Relaxed structures: Fm-3m NdSb(100) on Fm-3m LaSb(100)

1 cell of NdSb(100) on 1 of LaSb(100), with [01-1] along [011]; the film is strained by +2.4% and +2.4% in the plane and −0.4% along its normal. The learned potential PET-MAD placed the film on the substrate, for up to three pairs of terminations. DFT then relaxed up to 6 Å on each side of the interface, with the rest of the substrate held and the rest of the film rigid, and the same atoms of each slab alone.

The interface (4 La, 4 Nd and 8 Sb atoms), relaxed in r2SCAN+rVV10:
16
Lattice="4.6235 0 0 0 4.6235 0 0 0 36" pbc="T T F"
Sb 4.62 0.015 6.568
La 2.312 2.329 6.729
La 0.005 0.013 9.857
Sb 2.307 2.323 9.887
Sb 0.003 0 13.136
La 2.315 2.312 13.154
Sb 2.318 2.301 16.425
La 0.006 4.614 16.412
Nd 2.321 2.293 19.64
Sb 0.009 4.605 19.641
Sb 2.322 2.288 22.824
Nd 0.011 4.6 22.814
Nd 2.327 2.288 26.004
Sb 0.008 4.599 25.977
Nd 0.011 4.605 29.136
Sb 2.319 2.29 29.295

The strained slab of Fm-3m NdSb(100) alone (4 Nd and 4 Sb atoms), relaxed in r2SCAN+rVV10:
8
Lattice="4.6235 0 0 0 4.6235 0 0 0 23.04" pbc="T T F"
Sb 0.016 4.589 6.734
Nd 2.328 2.277 6.908
Nd 0.018 4.585 9.947
Sb 2.33 2.273 9.996
Sb 0.017 4.577 13.134
Nd 2.336 2.266 13.161
Nd 0.02 4.584 16.293
Sb 2.328 2.268 16.452
